Relaxed structures from a DFT study of SiH3 adsorbed on Co/Si-terminated CoSi(100) precovered with 20.5 Co per nm²

They can include metastable forms and reference structures, such as a clean host or a free molecule. Learned potentials proposed many of the starting structures, and made any amorphous part.

A slab (Co72H3Si49, net moment 39.7 μB), relaxed in rev-vdW-DF2 with the first 48 atoms held:
124
Lattice="12.4992 0 0 -3.1248 9.3744 0 0 0 25" pbc="T T F"
Co 0 2.219 6
Co 6.25 2.219 6
Co 3.125 5.344 6
Co 9.374 5.344 6
Co 0 8.469 6
Co 6.25 8.469 6
Si 0.983 0 6.055
Si 7.232 0 6.055
Si 4.107 3.125 6.055
Si 10.357 3.125 6.055
Si 0.983 6.25 6.055
Si 7.232 6.25 6.055
Si 4.687 0.58 6.874
Si 10.937 0.58 6.874
Co 2.468 1.562 6.929
Co 8.718 1.562 6.929
Si 1.562 3.704 6.874
Si 7.812 3.704 6.874
Co -0.657 4.687 6.929
Co 5.593 4.687 6.929
Si -1.562 6.829 6.874
Si 4.687 6.829 6.874
Co 2.468 7.812 6.929
Co 8.718 7.812 6.929
Co 4.687 2.468 8.21
Co 10.937 2.468 8.21
Co 1.562 5.593 8.21
Co 7.812 5.593 8.21
Co -1.562 8.718 8.21
Co 4.687 8.718 8.21
Si 0.58 1.562 8.264
Si 6.829 1.562 8.264
Si 3.704 4.687 8.264
Si 9.954 4.687 8.264
Si 0.58 7.812 8.264
Si 6.829 7.812 8.264
Co 5.344 0 9.139
Co 11.594 0 9.139
Si 3.125 0.983 9.084
Si 9.374 0.983 9.084
Co 2.219 3.125 9.139
Co 8.469 3.125 9.139
Si 0 4.107 9.084
Si 6.25 4.107 9.084
Co -0.906 6.25 9.139
Co 5.344 6.25 9.139
Si 3.125 7.232 9.084
Si 9.374 7.232 9.084
Co 0.002 2.217 10.424
Co 6.256 2.212 10.419
Co 3.125 5.342 10.42
Co 9.38 5.341 10.427
Co 0.003 8.466 10.426
Co 6.253 8.463 10.425
Si 0.988 0.001 10.476
Si 4.117 3.117 10.462
Si 10.364 3.127 10.476
Si 7.239 6.248 10.476
Si 0.989 6.255 10.477
Si 4.114 9.369 10.474
Si 4.676 0.565 11.301
Si 10.926 0.575 11.296
Co 2.471 1.559 11.348
Co 8.73 1.554 11.343
Si 1.546 3.7 11.293
Si 7.803 3.696 11.297
Co 5.614 4.676 11.336
Si -1.572 6.825 11.302
Si 4.676 6.822 11.303
Co 8.725 7.806 11.348
Co -0.646 4.688 11.351
Co 2.484 7.807 11.357
Co 4.707 2.456 12.59
Co 10.961 2.467 12.61
Si 3.734 4.625 12.648
Co 1.584 5.592 12.611
Co 7.834 5.586 12.614
Co -1.545 8.717 12.611
Co 4.712 8.719 12.613
Si 0.601 1.519 12.726
Si 6.85 1.508 12.692
Si 9.982 4.639 12.712
Si 0.611 7.768 12.718
Si 6.85 7.758 12.715
Co 5.284 0.011 13.521
Co 2.164 3.135 13.493
Co 8.414 3.127 13.499
Co 5.294 6.247 13.494
Co -0.952 6.265 13.523
Co 8.405 9.372 13.497
Si 3.149 1.029 13.567
Si 9.406 1.022 13.559
Si 6.27 4.147 13.581
Si 0.036 4.165 13.573
Si 3.168 7.304 13.618
Si 9.402 7.271 13.563
Co 3.208 5.317 14.712
Co 6.328 2.202 14.791
Co 0.075 2.276 14.837
Co 9.44 5.35 14.813
Co 0.055 8.494 14.806
Co 6.303 8.479 14.823
Co 4.069 3.045 14.959
Co 10.304 3.062 14.996
Co 0.947 6.189 15.03
Co 7.161 6.184 14.997
Co -2.214 9.335 14.997
Co 4.06 9.279 15.002
Co 2.323 1.648 15.629
Co 8.601 1.61 15.619
Co -0.788 4.755 15.637
Co 8.589 7.864 15.622
Co 4.637 0.85 15.735
Co 10.957 0.783 15.689
Co 1.603 3.95 15.731
Co 7.811 3.888 15.698
Co 5.492 4.689 15.666
Co -1.587 7.056 15.698
Co 2.264 7.992 15.724
Co 4.707 6.968 15.76
Si 2.793 6.079 16.847
H 4.506 6.374 17.216
H 2.125 7.635 17.257
H 2.592 5.569 18.237

A slab (Co72H3Si49, net moment 39.7 μB), relaxed in rev-vdW-DF2 with the first 48 atoms held:
124
Lattice="12.4992 0 0 -3.1248 9.3744 0 0 0 25" pbc="T T F"
Co 0 2.219 6
Co 6.25 2.219 6
Co 3.125 5.344 6
Co 9.374 5.344 6
Co 0 8.469 6
Co 6.25 8.469 6
Si 0.983 0 6.055
Si 7.232 0 6.055
Si 4.107 3.125 6.055
Si 10.357 3.125 6.055
Si 0.983 6.25 6.055
Si 7.232 6.25 6.055
Si 4.687 0.58 6.874
Si 10.937 0.58 6.874
Co 2.468 1.562 6.929
Co 8.718 1.562 6.929
Si 1.562 3.704 6.874
Si 7.812 3.704 6.874
Co -0.657 4.687 6.929
Co 5.593 4.687 6.929
Si -1.562 6.829 6.874
Si 4.687 6.829 6.874
Co 2.468 7.812 6.929
Co 8.718 7.812 6.929
Co 4.687 2.468 8.21
Co 10.937 2.468 8.21
Co 1.562 5.593 8.21
Co 7.812 5.593 8.21
Co -1.562 8.718 8.21
Co 4.687 8.718 8.21
Si 0.58 1.562 8.264
Si 6.829 1.562 8.264
Si 3.704 4.687 8.264
Si 9.954 4.687 8.264
Si 0.58 7.812 8.264
Si 6.829 7.812 8.264
Co 5.344 0 9.139
Co 11.594 0 9.139
Si 3.125 0.983 9.084
Si 9.374 0.983 9.084
Co 2.219 3.125 9.139
Co 8.469 3.125 9.139
Si 0 4.107 9.084
Si 6.25 4.107 9.084
Co -0.906 6.25 9.139
Co 5.344 6.25 9.139
Si 3.125 7.232 9.084
Si 9.374 7.232 9.084
Co 0.005 2.216 10.427
Co 6.25 2.217 10.42
Co 3.127 5.34 10.426
Co 9.377 5.338 10.426
Co 0.001 8.466 10.424
Co 6.255 8.461 10.419
Si 0.989 0.002 10.476
Si 4.114 3.131 10.477
Si 10.364 3.123 10.475
Si 7.238 6.244 10.474
Si 0.987 6.251 10.476
Si 4.116 9.367 10.462
Si 4.67 0.575 11.293
Si 10.927 0.571 11.296
Co 8.738 1.552 11.336
Si 1.552 3.701 11.302
Si 7.8 3.697 11.303
Co -0.65 4.682 11.348
Si -1.574 6.824 11.295
Si 4.675 6.814 11.301
Co 2.471 7.809 11.348
Co 8.729 7.804 11.343
Co 2.479 1.564 11.351
Co 5.609 4.683 11.357
Co 4.708 2.467 12.612
Co 10.958 2.461 12.614
Co 1.578 5.592 12.611
Co 7.835 5.594 12.614
Co -1.539 8.716 12.611
Co 4.706 8.706 12.59
Si 0.607 1.514 12.711
Si 6.858 1.501 12.651
Si 3.735 4.644 12.717
Si 9.974 4.633 12.714
Si 0.6 7.768 12.725
Si 6.849 7.758 12.692
Co 5.287 0.011 13.493
Co 11.538 0.002 13.499
Co 2.171 3.141 13.522
Co 8.418 3.122 13.494
Co -0.971 6.247 13.497
Co 5.283 6.26 13.521
Si 3.16 1.041 13.573
Si 9.395 1.022 13.578
Si 0.026 4.147 13.563
Si 6.291 4.177 13.617
Si 3.148 7.279 13.566
Si 9.405 7.271 13.558
Co 6.331 2.193 14.717
Co 0.064 2.226 14.811
Co 3.176 5.37 14.805
Co 9.426 5.353 14.822
Co 0.072 8.524 14.835
Co 6.325 8.451 14.791
Co 4.07 3.065 15.029
Co 10.285 3.059 14.998
Co 0.908 6.21 14.996
Co 7.183 6.152 15.002
Co -2.198 9.311 14.996
Co 4.067 9.296 14.958
Co 2.334 1.631 15.636
Co -0.787 4.739 15.622
Co 2.321 7.897 15.628
Co 8.598 7.857 15.617
Co 4.722 0.824 15.73
Co 10.938 0.762 15.698
Co 8.621 1.56 15.663
Co 1.535 3.931 15.698
Co 5.385 4.868 15.724
Co -1.546 7.033 15.689
Co 4.635 7.1 15.734
Co 7.83 3.843 15.761
Si 5.922 2.957 16.851
H 7.609 3.307 17.241
H 5.248 4.508 17.261
H 5.712 2.438 18.237

A slab (Co72H3Si49, net moment 38.9 μB), relaxed in rev-vdW-DF2 with the first 48 atoms held:
124
Lattice="12.4992 0 0 -3.1248 9.3744 0 0 0 25" pbc="T T F"
Co 0 2.219 6
Co 6.25 2.219 6
Co 3.125 5.344 6
Co 9.374 5.344 6
Co 0 8.469 6
Co 6.25 8.469 6
Si 0.983 0 6.055
Si 7.232 0 6.055
Si 4.107 3.125 6.055
Si 10.357 3.125 6.055
Si 0.983 6.25 6.055
Si 7.232 6.25 6.055
Si 4.687 0.58 6.874
Si 10.937 0.58 6.874
Co 2.468 1.562 6.929
Co 8.718 1.562 6.929
Si 1.562 3.704 6.874
Si 7.812 3.704 6.874
Co -0.657 4.687 6.929
Co 5.593 4.687 6.929
Si -1.562 6.829 6.874
Si 4.687 6.829 6.874
Co 2.468 7.812 6.929
Co 8.718 7.812 6.929
Co 4.687 2.468 8.21
Co 10.937 2.468 8.21
Co 1.562 5.593 8.21
Co 7.812 5.593 8.21
Co -1.562 8.718 8.21
Co 4.687 8.718 8.21
Si 0.58 1.562 8.264
Si 6.829 1.562 8.264
Si 3.704 4.687 8.264
Si 9.954 4.687 8.264
Si 0.58 7.812 8.264
Si 6.829 7.812 8.264
Co 5.344 0 9.139
Co 11.594 0 9.139
Si 3.125 0.983 9.084
Si 9.374 0.983 9.084
Co 2.219 3.125 9.139
Co 8.469 3.125 9.139
Si 0 4.107 9.084
Si 6.25 4.107 9.084
Co -0.906 6.25 9.139
Co 5.344 6.25 9.139
Si 3.125 7.232 9.084
Si 9.374 7.232 9.084
Co 0.006 2.216 10.425
Co 6.252 2.216 10.423
Co 3.129 5.34 10.423
Co 9.375 5.341 10.425
Co 0.001 8.466 10.423
Co 6.255 8.46 10.425
Si 0.988 0 10.474
Si 4.119 3.126 10.479
Si 10.364 3.123 10.469
Si 7.237 6.245 10.478
Si 0.989 6.25 10.472
Si 4.115 9.371 10.469
Si 4.674 0.577 11.294
Si 10.926 0.57 11.298
Co 2.481 1.562 11.346
Co 8.733 1.552 11.332
Si 1.555 3.7 11.298
Si 7.797 3.696 11.305
Co -0.648 4.681 11.344
Si -1.576 6.824 11.295
Si 4.678 6.817 11.299
Co 2.475 7.808 11.344
Co 8.727 7.808 11.349
Co 5.612 4.676 11.363
Co 4.72 2.465 12.62
Co 10.964 2.465 12.602
Co 1.578 5.591 12.606
Co 7.829 5.591 12.615
Co -1.548 8.714 12.609
Co 4.706 8.715 12.599
Si 0.608 1.515 12.703
Si 6.86 1.518 12.692
Si 3.736 4.639 12.702
Si 9.976 4.637 12.698
Si 0.598 7.764 12.707
Si 6.853 7.753 12.717
Co 5.282 0.007 13.493
Co 11.542 0.003 13.509
Co 2.179 3.142 13.516
Co 8.431 3.119 13.486
Co 5.276 6.25 13.5
Co -0.965 6.252 13.495
Si 3.152 1.03 13.558
Si 9.401 1.034 13.554
Si 0.031 4.148 13.559
Si 3.15 7.276 13.56
Si 9.396 7.268 13.575
Si 6.309 4.188 13.684
Co 0.088 2.229 14.803
Co 6.362 2.2 14.794
Co 9.439 5.327 14.792
Co 3.165 5.352 14.79
Co 0.064 8.495 14.812
Co 6.319 8.52 14.801
Co 10.319 3.032 14.989
Co 4.112 3.062 14.999
Co 0.914 6.199 14.995
Co 7.175 6.265 14.982
Co -2.188 9.317 14.997
Co 4.044 9.321 14.973
Co 2.36 1.645 15.619
Co -0.779 4.736 15.618
Co 2.337 7.877 15.624
Co 4.697 0.792 15.689
Co 10.977 0.774 15.719
Co 8.649 1.543 15.662
Co 7.907 3.821 15.708
Co 1.559 3.917 15.712
Co 5.346 4.838 15.734
Co -1.555 7.02 15.691
Co 4.651 7.093 15.683
Co 8.619 7.874 15.66
Si 7.125 5.441 17.059
H 8.012 3.998 17.287
H 5.567 4.867 17.352
H 7.386 6.004 18.414

A slab (Co72H3Si49, net moment 39.7 μB), relaxed in rev-vdW-DF2 with the first 48 atoms held:
124
Lattice="12.4992 0 0 -3.1248 9.3744 0 0 0 25" pbc="T T F"
Co 0 2.219 6
Co 6.25 2.219 6
Co 3.125 5.344 6
Co 9.374 5.344 6
Co 0 8.469 6
Co 6.25 8.469 6
Si 0.983 0 6.055
Si 7.232 0 6.055
Si 4.107 3.125 6.055
Si 10.357 3.125 6.055
Si 0.983 6.25 6.055
Si 7.232 6.25 6.055
Si 4.687 0.58 6.874
Si 10.937 0.58 6.874
Co 2.468 1.562 6.929
Co 8.718 1.562 6.929
Si 1.562 3.704 6.874
Si 7.812 3.704 6.874
Co -0.657 4.687 6.929
Co 5.593 4.687 6.929
Si -1.562 6.829 6.874
Si 4.687 6.829 6.874
Co 2.468 7.812 6.929
Co 8.718 7.812 6.929
Co 4.687 2.468 8.21
Co 10.937 2.468 8.21
Co 1.562 5.593 8.21
Co 7.812 5.593 8.21
Co -1.562 8.718 8.21
Co 4.687 8.718 8.21
Si 0.58 1.562 8.264
Si 6.829 1.562 8.264
Si 3.704 4.687 8.264
Si 9.954 4.687 8.264
Si 0.58 7.812 8.264
Si 6.829 7.812 8.264
Co 5.344 0 9.139
Co 11.594 0 9.139
Si 3.125 0.983 9.084
Si 9.374 0.983 9.084
Co 2.219 3.125 9.139
Co 8.469 3.125 9.139
Si 0 4.107 9.084
Si 6.25 4.107 9.084
Co -0.906 6.25 9.139
Co 5.344 6.25 9.139
Si 3.125 7.232 9.084
Si 9.374 7.232 9.084
Co 0 2.214 10.42
Co 6.254 2.215 10.426
Co 3.129 5.341 10.425
Co 9.376 5.341 10.425
Co 0.006 8.46 10.421
Co 6.251 8.466 10.428
Si 7.239 -0.001 10.478
Si 4.115 3.125 10.475
Si 10.363 3.129 10.476
Si 0.99 6.245 10.474
Si 7.237 6.252 10.479
Si -2.133 9.364 10.462
Si 4.679 0.572 11.296
Si 10.921 0.573 11.295
Co 2.491 1.551 11.331
Co 8.729 1.561 11.348
Si 1.551 3.698 11.296
Si 7.8 3.7 11.3
Co 5.599 4.684 11.349
Si -1.576 6.815 11.3
Si 4.679 6.827 11.3
Co 2.481 7.805 11.347
Co -0.643 4.683 11.351
Co 8.719 7.808 11.354
Si 0.611 1.496 12.639
Co 4.704 2.463 12.614
Co 10.958 2.467 12.615
Co 1.585 5.588 12.614
Co 7.831 5.587 12.613
Co -1.543 8.707 12.595
Co 4.711 8.718 12.618
Si 6.854 1.516 12.711
Si 3.726 4.639 12.715
Si 9.979 4.639 12.713
Si 0.601 7.756 12.693
Si 6.856 7.774 12.75
Co 5.29 0.002 13.502
Co 11.55 0.016 13.499
Co 2.168 3.115 13.492
Co 8.415 3.132 13.518
Co -0.962 6.252 13.514
Co 5.288 6.251 13.501
Si 3.15 1.019 13.575
Si 9.409 1.026 13.554
Si 6.273 4.145 13.562
Si 0.024 4.175 13.596
Si 3.153 7.273 13.565
Si 9.405 7.276 13.57
Co 0.089 2.194 14.7
Co 6.316 2.225 14.815
Co 3.185 5.364 14.826
Co 9.444 5.361 14.808
Co 0.071 8.46 14.788
Co 6.308 8.521 14.867
Co 4.032 3.065 15.007
Co 10.304 3.07 15.023
Co 0.913 6.167 15.007
Co 7.176 6.192 14.995
Co -2.178 9.293 14.979
Co 4.022 9.303 15.018
Co 8.6 1.592 15.629
Co 5.465 4.737 15.627
Co 2.33 7.855 15.63
Co 8.589 7.884 15.631
Co 4.662 0.78 15.692
Co 2.326 1.618 15.658
Co 1.552 3.886 15.689
Co 7.79 3.913 15.693
Co 4.691 7.016 15.696
Co -1.592 7.071 15.732
Co 10.983 0.827 15.755
Co -0.826 4.829 15.752
H 9.437 0.202 16.294
Si -0.444 2.838 16.798
H -1.036 4.45 17.258
H -0.299 2.46 18.239

A slab (Co72H3Si49, net moment 38.9 μB), relaxed in rev-vdW-DF2 with the first 48 atoms held:
124
Lattice="12.4992 0 0 -3.1248 9.3744 0 0 0 25" pbc="T T F"
Co 0 2.219 6
Co 6.25 2.219 6
Co 3.125 5.344 6
Co 9.374 5.344 6
Co 0 8.469 6
Co 6.25 8.469 6
Si 0.983 0 6.055
Si 7.232 0 6.055
Si 4.107 3.125 6.055
Si 10.357 3.125 6.055
Si 0.983 6.25 6.055
Si 7.232 6.25 6.055
Si 4.687 0.58 6.874
Si 10.937 0.58 6.874
Co 2.468 1.562 6.929
Co 8.718 1.562 6.929
Si 1.562 3.704 6.874
Si 7.812 3.704 6.874
Co -0.657 4.687 6.929
Co 5.593 4.687 6.929
Si -1.562 6.829 6.874
Si 4.687 6.829 6.874
Co 2.468 7.812 6.929
Co 8.718 7.812 6.929
Co 4.687 2.468 8.21
Co 10.937 2.468 8.21
Co 1.562 5.593 8.21
Co 7.812 5.593 8.21
Co -1.562 8.718 8.21
Co 4.687 8.718 8.21
Si 0.58 1.562 8.264
Si 6.829 1.562 8.264
Si 3.704 4.687 8.264
Si 9.954 4.687 8.264
Si 0.58 7.812 8.264
Si 6.829 7.812 8.264
Co 5.344 0 9.139
Co 11.594 0 9.139
Si 3.125 0.983 9.084
Si 9.374 0.983 9.084
Co 2.219 3.125 9.139
Co 8.469 3.125 9.139
Si 0 4.107 9.084
Si 6.25 4.107 9.084
Co -0.906 6.25 9.139
Co 5.344 6.25 9.139
Si 3.125 7.232 9.084
Si 9.374 7.232 9.084
Co 0.005 2.21 10.425
Co 6.25 2.216 10.423
Co 3.13 5.34 10.425
Co 9.376 5.34 10.423
Co 0 8.465 10.425
Co 6.253 8.464 10.423
Si 7.238 -0.001 10.472
Si 4.112 3.124 10.474
Si 10.364 3.12 10.469
Si 0.989 6.247 10.47
Si 7.243 6.25 10.479
Si -2.138 9.369 10.478
Si 4.672 0.573 11.295
Si 10.927 0.566 11.299
Co 2.476 1.557 11.349
Co 8.723 1.557 11.344
Si 1.551 3.693 11.298
Si 7.798 3.701 11.294
Co -0.643 4.676 11.332
Co 5.604 4.685 11.346
Si -1.578 6.82 11.305
Si 4.679 6.824 11.298
Co 2.476 7.805 11.344
Co 8.736 7.799 11.363
Co 4.7 2.462 12.609
Co 10.954 2.463 12.599
Co 1.588 5.588 12.602
Co 7.843 5.588 12.62
Co -1.548 8.714 12.615
Co 4.7 8.714 12.606
Si 0.602 1.501 12.717
Si 6.846 1.512 12.706
Si 3.731 4.638 12.703
Si 9.983 4.64 12.692
Si 0.599 7.76 12.698
Si 6.859 7.762 12.702
Co 5.283 0 13.496
Co 2.165 3.126 13.509
Co 8.404 3.129 13.493
Co -0.946 6.242 13.486
Co 5.302 6.264 13.516
Co 8.399 9.372 13.5
Si 3.145 1.016 13.575
Si 9.398 1.024 13.561
Si 0.024 4.156 13.554
Si 6.274 4.152 13.558
Si 3.153 7.271 13.56
Si 9.432 7.31 13.683
Co 6.31 2.241 14.811
Co 0.066 2.267 14.801
Co 9.483 5.322 14.794
Co 3.209 5.351 14.803
Co 0.061 8.448 14.792
Co 6.286 8.473 14.789
Co 0.921 0.011 14.984
Co 4.058 3.063 14.997
Co 10.29 3.066 14.974
Co 0.941 6.152 14.991
Co 7.233 6.181 14.999
Co 4.035 9.32 14.996
Co 8.583 1.623 15.624
Co 5.48 4.765 15.619
Co 2.341 7.857 15.618
Co 4.691 0.766 15.691
Co 10.898 0.838 15.684
Co 2.365 1.62 15.66
Co 1.599 3.894 15.719
Co 7.819 3.912 15.689
Co -0.728 4.662 15.662
Co -1.47 6.941 15.71
Co 4.68 7.038 15.712
Co 8.466 7.957 15.732
Si -2.261 8.558 17.059
H -1.369 7.116 17.287
H 8.678 7.971 17.346
H -2.011 9.116 18.418
